Relaxed structures: Fm-3m HfO2(111) on Imma Zn2SnO4(101) [spinel (111)]

6 cells of HfO2(111) on 2 of Zn2SnO4(101), with [1-21] along [1-1-1]; the film is strained by +1.1% and −1.5% in the plane and +0.4% along its normal. The learned potential PET-MAD placed the film on the substrate, for up to three pairs of terminations. DFT then relaxed up to 6 Å on each side of the interface, with the rest of the substrate held and the rest of the film rigid, and the same atoms of each slab alone.

The strained slab of Fm-3m HfO2(111) alone (42 Hf and 84 O atoms), relaxed in r2SCAN+rVV10:
126
Lattice="-2.939 5.3651 0 -9.2958 -5.3651 0 0 0 33.6" pbc="T T F"
O -9.133 -3.479 7.255
O -6.033 -1.69 7.255
O -2.934 0.1 7.255
O -9.06 0.179 7.313
O -5.963 1.967 7.312
O -2.864 3.755 7.312
Hf -8.024 -1.593 8.097
Hf -11.086 0.19 8.07
Hf -4.926 0.196 8.097
Hf -7.987 1.978 8.069
Hf -1.828 1.984 8.096
Hf -4.888 3.767 8.07
O -7.119 -3.392 8.844
O -10.075 -1.665 8.799
O -4.019 -1.602 8.844
O -6.977 0.121 8.799
O -0.92 0.185 8.844
O -3.88 1.911 8.799
O -8.055 -1.566 10.248
O -11.056 0.163 10.2
O -4.956 0.223 10.248
O -7.957 1.952 10.199
O -1.857 2.012 10.247
O -4.859 3.741 10.2
Hf -7.065 -3.39 10.971
Hf -10.09 -1.598 10.965
Hf -3.967 -1.602 10.971
Hf -6.992 0.191 10.965
Hf -0.869 0.187 10.971
Hf -3.893 1.98 10.965
O -9.098 -3.405 11.69
O -6 -1.617 11.69
O -9.039 0.206 11.718
O -2.901 0.172 11.69
O -5.94 1.994 11.718
O -2.842 3.783 11.718
O -7.05 -3.354 13.172
O -10.069 -1.565 13.172
O -3.952 -1.565 13.172
O -6.97 0.223 13.172
O -0.853 0.223 13.172
O -3.872 2.011 13.172
Hf -9.094 -3.36 13.906
Hf -5.995 -1.572 13.906
Hf -9.014 0.216 13.906
Hf -2.897 0.216 13.906
Hf -5.915 2.005 13.906
Hf -2.817 3.793 13.906
O -8.038 -1.578 14.639
O -11.056 0.21 14.639
O -4.939 0.21 14.639
O -7.958 1.999 14.639
O -1.84 1.999 14.639
O -4.859 3.787 14.639
O -9.089 -3.354 16.093
O -5.991 -1.565 16.093
O -9.009 0.223 16.093
O -2.892 0.223 16.093
O -5.911 2.011 16.093
O -2.812 3.8 16.093
Hf -8.034 -1.572 16.827
Hf -11.053 0.216 16.827
Hf -4.936 0.216 16.827
Hf -7.954 2.005 16.827
Hf -1.837 2.005 16.827
Hf -4.856 3.793 16.827
O -7.058 -3.366 17.561
O -10.077 -1.578 17.561
O -3.959 -1.578 17.561
O -6.978 0.21 17.561
O -0.861 0.21 17.561
O -3.88 1.999 17.561
O -8.03 -1.565 19.014
O -11.049 0.223 19.014
O -4.931 0.223 19.014
O -7.95 2.011 19.014
O -1.833 2.011 19.014
O -4.851 3.8 19.014
Hf -7.054 -3.36 19.748
Hf -10.073 -1.572 19.748
Hf -3.956 -1.572 19.748
Hf -6.975 0.216 19.748
Hf -0.857 0.216 19.748
Hf -3.876 2.005 19.748
O -9.097 -3.366 20.482
O -5.998 -1.578 20.482
O -9.017 0.21 20.482
O -2.9 0.21 20.482
O -5.919 1.999 20.482
O -2.82 3.787 20.482
O -7.04 -3.335 21.947
O -10.059 -1.546 21.947
O -3.942 -1.546 21.947
O -6.96 0.242 21.947
O -0.843 0.242 21.947
O -3.862 2.03 21.947
Hf -9.08 -3.33 22.68
Hf -5.981 -1.542 22.68
Hf -9 0.246 22.68
Hf -2.883 0.246 22.68
Hf -5.901 2.035 22.68
Hf -2.803 3.823 22.68
O -8.023 -1.55 23.426
O -11.042 0.238 23.426
O -4.925 0.238 23.426
O -7.943 2.027 23.426
O -1.826 2.027 23.426
O -4.845 3.815 23.426
O -9.06 -3.302 24.828
O -5.961 -1.514 24.828
O -8.98 0.275 24.828
O -2.863 0.275 24.828
O -5.882 2.063 24.828
O -2.783 3.851 24.828
Hf -8.025 -1.558 25.564
Hf -11.043 0.231 25.564
Hf -4.926 0.231 25.564
Hf -7.945 2.019 25.564
Hf -1.827 2.019 25.564
Hf -4.846 3.807 25.564
O -7.013 -3.288 26.371
O -10.031 -1.499 26.371
O -3.914 -1.499 26.371
O -6.933 0.289 26.371
O -0.815 0.289 26.371
O -3.834 2.077 26.371
